Relaxed surfaces of RbLu7Si2Ga6O24 (C2)

Miller indices refer to the conventional cell with roughly a = 10.5 Å, b = 19.1 Å, c = 5.7 Å, beta = 103.5°. A slab's termination, or an adsorbate's site, needn't be the most stable one. Unless it was free, the lattice is the bulk crystal's, which may come from another functional.

A (110) slab (12 Ga, 14 Lu, 48 O, 2 Rb and 4 Si atoms), relaxed in r2SCAN with the first 43 atoms held:
80
Lattice="5.6963 0 0 -1.5366 10.7306 0 0 0 33.6574" pbc="T T F"
O 4.335 7.311 12.198
Lu -0.45 9.416 12.455
O 2.004 0.671 12.616
O 1.437 5.916 13.027
Lu 2.398 7.937 13.238
O 3.355 9.852 13.35
Ga 4.81 2.95 13.575
O 4.097 4.628 13.649
Lu -0.45 6.292 14.109
Ga 1.983 1.445 14.287
O 0.85 2.911 14.253
O 0.462 8.445 14.341
O 3.524 2.276 14.736
O 3.36 6.976 15.028
Lu 2.398 4.482 15.067
O 1.579 0.073 15.425
O 0.699 5.737 15.744
Si 0.417 9.283 15.772
Ga 3.266 7.94 16.567
O 1.826 9.164 16.578
O 3.946 4.272 16.824
O -0.675 8.626 16.833
Rb 5.246 1.113 16.851
O 1.272 3.515 17.078
Ga -0.013 4.854 17.173
Ga 2.813 3.42 18.017
O 2.645 7.143 18.058
O 3.218 1.707 18.513
O -0.045 5.896 18.719
Lu 0.862 8.163 18.799
O -0.102 10.563 19.22
O 2.399 10.049 19.522
Si 2.843 0.565 19.574
O 2.792 4.366 19.597
Lu 3.71 6.434 19.714
O -0.922 8.203 20.059
Ga 4.154 9.884 20.239
O -0.095 2.888 20.466
Lu 0.862 4.824 20.567
O 1.769 6.955 20.719
O 2.798 1.278 21.072
Lu 3.71 3.383 21.33
O 4.627 5.369 21.49
O 0.067 9.846 7.98
O 2.867 9.484 8.131
Rb 1.464 7.116 8.251
Ga 1.554 10.547 8.607
Ga -1.293 9.382 9.06
O -0.152 2.621 9.199
O -1.002 7.606 9.541
O 3.038 1.111 9.841
Lu 4.104 3.466 10.321
O 2.985 5.771 10.389
Lu 1.027 1.693 10.587
O -0.212 5.337 10.7
Si 4.376 6.571 10.722
O -1.395 10.334 10.656
O 2.081 3.408 11.199
Ga 1.534 5.093 11.432
O 1.441 8.913 11.545
Lu 3.927 0.125 11.761
O 4.884 2.206 11.881
O 4.055 10.586 21.902
Lu 0.875 1.878 22.065
O 1.812 3.8 22.215
O 1.132 9.444 22.446
Ga 1.715 7.713 22.45
O 3.459 7.593 23.003
O 4.679 2.454 23.22
Ga 4.589 6.144 23.194
Lu 3.783 0.297 23.271
Lu -0.82 9.212 23.519
O 0.353 7.156 23.559
O 1.79 1.017 23.904
O 4.163 4.815 24.309
O 3.443 10.148 24.597
Si 4.599 3.322 24.668
Ga 1.797 2.365 25.087
O 0.324 3.233 25.441
O 3.459 2.639 25.603

A (10-1) slab (24 Ga, 28 Lu, 96 O, 4 Rb and 8 Si atoms), relaxed in r2SCAN with the first 68 atoms held:
160
Lattice="10.3781 0 0 0 18.9674 0 0 0 27.0152" pbc="T T F"
O 9.894 0.011 11.456
O 9.76 3.338 11.486
O 4.641 7.781 11.513
O 9.774 15.502 11.538
O 4.505 11.201 11.554
O 9.201 9.624 11.779
Ga 8.031 3.206 12.034
Ga 2.866 7.879 11.998
Si 2.913 11.13 12.017
Ga 7.988 15.7 12.038
Lu 0.72 1.65 12.13
Lu 0.72 5.56 12.13
Lu 5.909 6.009 12.13
Lu 5.909 9.461 12.13
Lu 5.909 12.996 12.13
Lu 0.72 13.537 12.13
Lu 0.72 17.315 12.13
Rb 5.909 18.856 12.13
Ga 3.787 3.206 12.225
Si 8.904 11.13 12.243
Ga 3.83 15.7 12.222
Ga 8.952 7.879 12.262
O 2.617 9.624 12.481
O 7.177 7.781 12.747
O 7.313 11.201 12.705
O 2.044 15.502 12.721
O 1.924 0.011 12.804
O 2.058 3.338 12.774
O 7.274 4.607 12.873
O 7.346 14.251 12.942
O 2.58 12.208 13.233
O 2.519 6.568 13.26
O 9.896 11.613 13.44
O 7.626 16.839 13.461
O 7.831 2.129 13.575
O 10.101 7.355 13.554
O 4.769 2.724 13.783
O 4.83 16.051 13.756
O 0.003 4.767 14.073
O 0.075 14.091 14.142
O 5.425 9.495 14.211
O 5.291 12.822 14.242
O 0.036 1.717 14.31
O 5.305 6.019 14.294
O 0.171 17.265 14.269
O 4.732 0.141 14.534
Si 8.822 1.647 14.772
Ga 3.519 6.216 14.793
Ga 3.562 12.689 14.79
Ga 8.775 17.363 14.754
Lu 1.44 3.512 14.885
Lu 6.629 4.053 14.885
Lu 6.629 7.831 14.885
Rb 1.44 9.372 14.885
Lu 6.629 11.134 14.885
Lu 6.629 15.044 14.885
Lu 1.44 15.493 14.885
Lu 1.44 18.945 14.885
Si 4.435 1.647 14.999
Ga 9.738 6.216 14.978
Ga 9.696 12.689 14.981
Ga 4.482 17.363 15.017
O 8.526 0.141 15.237
O 2.844 1.717 15.461
O 7.953 6.019 15.477
O 7.967 12.822 15.529
O 2.708 17.265 15.502
O 7.833 9.495 15.559
O 6.198 16.408 7.923
O 6.39 2.417 8.214
O 3.256 2.743 8.489
O 9.194 4.959 8.592
O 9.031 13.961 8.563
O 9.114 17.234 8.637
O 4.151 13.04 8.689
O 4.223 5.782 8.808
O 3.788 9.407 8.787
O 9.007 1.844 8.9
O 3.261 0.047 8.999
O 3.499 15.673 8.967
Ga 7.306 17.304 8.966
Lu 5.537 14.915 9.124
Si 7.392 1.713 9.24
Lu 5.008 3.625 9.218
Lu 5.057 7.865 9.335
Lu 0.013 3.454 9.36
Rb 1.033 9.565 9.369
Lu 4.814 11.098 9.36
Lu 10.182 15.535 9.38
Lu 10.063 18.939 9.423
O 7.242 0.113 9.54
Si 2.952 1.534 9.518
Ga 8.372 5.971 9.723
Ga 8.287 12.937 9.72
Ga 2.981 13.978 9.688
Ga 3.04 17.328 9.68
O 1.322 1.593 9.924
O 1.156 17.281 9.911
Ga 2.918 5.607 10.012
O 6.675 6.319 10.049
O 6.246 9.559 9.961
O 6.536 12.799 9.984
O 1.289 14.21 10.145
O 1.503 4.569 10.315
O 7.062 16.008 10.469
O 7.015 2.604 10.623
O 1.983 7.101 10.637
O 3.928 1.996 10.802
O 2.014 11.739 10.847
O 9.46 6.622 11.023
O 9.275 12.241 11.084
O 4.353 14.231 11.23
O 4.347 4.69 11.272
O 3.885 17.229 11.279
O 3.464 7.746 15.737
O 3.002 14.173 15.744
O 2.996 4.748 15.785
O 8.452 2.758 15.931
O 8.267 16.106 15.992
O 5.335 2.255 16.169
O 3.421 11.48 16.213
O 0.334 12.087 16.392
O 5.365 16.585 16.378
O 0.287 6.525 16.546
O 5.845 14.053 16.7
O 6.06 4.726 16.87
O 0.812 3.315 17.031
Ga 4.431 15.091 17.003
O 0.674 15.802 16.966
O 1.103 0.076 17.054
O 6.192 7.798 17.104
O 6.027 11.077 17.092
Ga 9.44 3.453 17.295
Ga 4.368 4.494 17.327
Ga 4.309 7.844 17.335
Ga 9.355 15.455 17.292
O 0.107 9.597 17.475
Si 4.397 11.017 17.497
Rb 6.316 0.082 17.646
Lu 7.545 6.051 17.635
Lu 7.664 9.455 17.592
Lu 2.535 1.615 17.656
Lu 7.336 12.937 17.656
Lu 2.291 17.349 17.68
Si 10.335 11.197 17.775
Lu 2.341 13.108 17.797
Lu 1.811 5.432 17.891
O 3.85 6.189 18.048
Ga 0.043 7.82 18.049
O 4.087 9.531 18.017
O 8.719 11.328 18.115
O 3.126 15.266 18.207
O 3.561 18.891 18.228
O 3.198 3.557 18.326
O 8.612 7.751 18.378
O 8.533 14.442 18.423
O 8.696 4.478 18.453
O 4.093 12.227 18.526
O 0.959 11.901 18.802
O 1.151 6.925 19.092

A (110) slab (12 Ga, 14 Lu, 48 O, 2 Rb and 4 Si atoms), relaxed in r2SCAN with the first 37 atoms held:
80
Lattice="5.6963 0 0 -1.5366 10.7306 0 0 0 32.8043" pbc="T T F"
Ga 4.81 2.95 12.383
O 4.097 4.628 12.456
Lu -0.45 6.292 12.916
Ga 1.983 1.445 13.094
O 0.85 2.911 13.06
O 0.462 8.445 13.148
O 3.524 2.276 13.544
O 3.36 6.976 13.835
Lu 2.398 4.482 13.874
O 1.579 0.073 14.232
O 0.699 5.737 14.551
Si 0.417 9.283 14.58
Ga 3.266 7.94 15.374
O 1.826 9.164 15.385
O 3.946 4.272 15.631
O -0.675 8.626 15.64
Rb 5.246 1.113 15.658
O 1.272 3.515 15.885
Ga -0.013 4.854 15.98
Ga 2.813 3.42 16.824
O 2.645 7.143 16.865
O 3.218 1.707 17.32
O -0.045 5.896 17.526
Lu 0.862 8.163 17.607
O -0.102 10.563 18.027
O 2.399 10.049 18.329
Si 2.843 0.565 18.381
O 2.792 4.366 18.404
Lu 3.71 6.434 18.522
O -0.922 8.203 18.867
Ga 4.154 9.884 19.046
O -0.095 2.888 19.273
Lu 0.862 4.824 19.374
O 1.769 6.955 19.526
O 2.798 1.278 19.879
Lu 3.71 3.383 20.137
O 4.627 5.369 20.298
O -0.038 2.575 7.98
O -0.849 7.442 8.327
O 3.048 1.21 8.732
Lu 4.025 3.174 8.956
Ga -0.161 8.914 8.985
O 2.736 6.112 9.28
Lu 1.102 1.717 9.391
Si 4.265 6.508 9.548
O -0.459 5.192 9.646
O -1.261 10.231 9.552
O 2.063 3.497 10.007
Ga 1.389 5.129 10.138
O 1.162 8.927 10.229
Lu 3.897 0.15 10.313
O 4.875 2.113 10.715
O 4.355 7.43 10.961
O 2.032 0.699 11.42
Lu -0.586 9.654 11.673
O 1.375 5.902 11.814
Lu 2.371 7.817 11.991
O 3.118 9.812 12.123
O 5.498 0.024 20.59
Lu 0.868 1.871 20.872
O 1.823 3.83 21.033
Ga 1.75 7.66 21.267
O 1.055 9.331 21.467
Lu 3.799 0.229 21.908
O 3.485 7.617 21.878
Ga 4.6 6.179 21.976
O 4.665 2.47 22.073
O 0.507 6.913 22.445
O 1.894 1.076 22.66
O 4.219 4.863 23.17
Lu -0.474 8.975 23.184
Si 4.613 3.342 23.493
O 3.527 10.389 23.479
Ga 1.835 2.333 23.882
O 0.362 3.244 24.266
O 3.435 2.804 24.496
Ga 2.705 9.143 24.558
O 0.977 9.286 24.641
Rb 1.939 5.89 24.699
O 3.967 7.936 24.714

A (021) slab (18 Ga, 21 Lu, 72 O, 3 Rb and 6 Si atoms), relaxed in r2SCAN with the first 46 atoms held:
120
Lattice="10.5008 0 0 -3.5834 10.9366 0 0 0 29.8947" pbc="T T F"
O 5.329 4.758 12.289
Ga 0.098 8.693 12.449
Si 4.407 3.395 12.498
Ga -1.477 5.064 12.723
Ga 4.646 10.482 12.673
O 3.688 8.9 12.793
O 6.411 10.139 13.074
O 8.044 3.529 13.233
O 0.282 4.959 13.171
Lu 7.167 8.009 13.224
Lu 1.083 2.873 13.415
O 1.754 0.851 13.644
O 7.938 6.121 13.696
O 7.764 0.919 13.786
O 2.713 6.212 13.859
O 4.622 3.047 14.073
Ga 3.735 7.684 14.206
O 0.145 8.086 14.211
Si 8.26 2.344 14.328
Lu 6.333 4.957 14.612
O 5.517 7.258 14.551
O -0.643 2.186 14.746
Lu 0.249 0.066 14.943
Rb 1.916 10.925 14.899
O -2.578 8.953 15.139
O 1.884 3.713 15.34
Lu 1.083 6.263 15.362
O 7.338 2.85 15.61
Ga -0.813 8.779 15.637
Ga 3.643 3.379 15.656
O 2.679 8.163 15.659
O 4.728 4.752 16.079
O -0.547 4.939 16.075
O 5.662 10.275 16.276
O -0.348 10.432 16.264
Lu 6.333 8.233 16.493
O 7.15 6.064 16.63
Lu 0.249 3.131 16.704
O 1.142 0.963 16.874
O -0.513 7.477 16.854
O 3.662 2.045 17.012
Si 2.74 0.682 17.221
Ga -1.569 5.98 17.172
Ga 7.356 2.351 17.446
Ga 2.979 7.769 17.397
O 2.021 6.188 17.516
O 1.357 2.148 8.464
O 9.775 0.588 8.563
Lu 4.003 6.45 8.62
O 2.16 7.609 8.643
Lu -1.98 10.889 8.601
O -0.968 8.957 8.747
O 3.777 4.375 8.845
O -0.697 6.355 8.862
O 4.67 8.638 8.971
Rb 6.497 3.169 9.079
Ga 0.453 7.868 9.051
O 9.291 3.632 9.206
O 6.184 6.09 9.272
Ga -0.225 2.11 9.493
Ga 5.581 10.099 9.538
Si -0.587 5.013 9.782
O 1.8 10.43 9.818
Lu 2.536 3.125 9.881
Lu 7.966 7.568 9.967
O -3.132 9.748 10.008
O 2.738 0.774 10.202
O 0.945 4.722 10.269
Lu 3.054 8.889 10.428
O 3.66 6.571 10.76
Ga 4.438 0.46 10.943
O 4.447 10.668 10.884
O -1.611 5.555 10.979
Ga 5.439 6.058 10.972
O 1.04 7.758 11.164
O 0.427 1.922 11.293
O 4.799 2.271 11.392
O 6.367 7.51 11.443
Lu -2.142 10.854 11.798
Lu 1.937 5.874 11.888
O -1.68 8.586 11.917
O 2.812 3.723 12.186
O 0.291 10.501 12.448
O 7.156 0.492 17.673
O 4.753 7.418 17.832
O 9.116 2.417 18.009
Lu 5.515 5.238 17.998
Lu 9.597 0.248 18.126
O 6.217 3.245 18.488
O 1.139 3.455 18.492
O 2.862 0.517 18.844
Ga 2.046 4.97 18.844
O 2.74 9.029 18.766
O -1.394 5.396 18.91
O 7.074 9.329 18.908
Si 3.11 10.614 19.02
O 3.801 4.46 19.171
Lu 4.472 2.208 19.435
O 6.249 6.303 19.771
O 4.59 10.456 19.792
O 5.622 0.472 19.869
Lu -0.418 3.689 19.953
Lu 4.818 7.883 20.049
O -0.042 1.46 20.149
Ga 7.963 6.037 20.242
Ga 1.799 1.042 20.303
Si -2.908 9.048 20.468
O 1.297 4.972 20.585
Rb 0.82 7.902 20.565
O -1.964 7.747 20.665
O 2.835 2.374 20.919
O -2.252 10.396 21.148
O 8.298 4.476 21.227
O 3.599 6.697 21.16
O 5.324 3.402 21.318
Lu 3.441 4.623 21.268
Lu 9.323 0.23 21.434
O 6.193 8.954 21.362
Ga 7.06 3.148 21.506
O 8.059 1.75 21.97

A (11-1) slab (12 Ga, 14 Lu, 48 O, 2 Rb and 4 Si atoms), relaxed in r2SCAN with the first 29 atoms held:
80
Lattice="10.3781 0 0 4.4691 9.8759 0 0 0 26.5637" pbc="T T F"
Ga 3.519 4.457 11.671
O 8.489 0.77 11.844
Ga 9.738 4.406 11.848
O 5.427 0.141 11.877
O 5.425 7.768 12.027
O 2.877 2.814 12.135
Lu 6.629 5.982 12.21
O 7.953 4.077 12.272
Rb 11.818 7.462 12.64
O 0.821 1.078 12.984
Lu 6.629 9.154 13.131
O 5.984 2.325 13.242
O 7.833 7.392 13.321
O 10.739 4.315 13.419
O 3.157 5.154 13.356
Ga 9.471 0.798 13.474
Ga 5.227 0.745 13.657
O 3.498 0.719 14.221
Lu 2.16 3.033 14.222
O 6.08 5.338 14.25
Lu 7.349 3.464 14.348
O 8.714 1.91 14.671
Ga 4.306 5.296 14.743
O 13.74 9.21 14.653
Ga 10.391 5.223 14.996
O 10.641 7.033 15.019
O 10.678 9.724 15.018
O 5.945 8.61 15.244
Lu 7.349 6.779 15.311
O 4.575 3.772 7.848
O 11.951 6.452 8.12
O 9.343 4.93 8.553
Ga 3.843 2.473 8.716
O 4.652 7.059 8.86
O 2.107 2.664 9.069
Lu 11.497 4.742 9.117
Lu 5.569 5.077 9.107
Ga 8.746 3.275 9.245
Ga 13.217 7.097 9.185
O 8.293 1.433 9.402
O 7.028 3.622 9.509
O 4.809 1.285 9.733
Ga 8.993 6.538 9.676
O 9.162 8.412 9.692
O 0.174 0.211 10.112
O 7.17 6.498 10.053
Lu 5.831 8.296 10.066
O 12.829 8.642 10.098
Si 8.934 0.25 10.327
O 2.765 5.462 10.339
O 10.202 3.18 10.528
Si 8.945 9.747 10.57
O 10.207 5.906 10.897
Lu 1.45 1.775 10.965
O 7.329 9.798 10.98
Lu 6.566 2.301 11.161
O 5.278 4.405 11.161
O 3.857 3.702 15.534
O 8.632 4.951 15.467
O 4.042 6.81 15.746
Si 4.356 8.408 15.719
O 1.462 1.605 15.812
Si 10.371 8.377 15.915
O 11.38 4.176 16.09
Lu 8.179 0.485 16.415
O 6.67 3.007 16.409
O 8.78 8.243 16.376
Ga 10.615 2.571 16.597
Ga 4.933 2.681 16.569
Lu 2.814 0.165 16.689
O 14.313 9.196 17.05
O 11.365 8.66 17.141
O 6.983 6.127 17.351
O 4.247 1.433 17.519
O 9.128 2.311 17.488
Lu 8.204 4.377 17.553
Rb 12.408 6.246 17.974
Lu 8.221 7.431 18.396
O 7.014 9.054 18.427
O 9.421 5.654 18.581
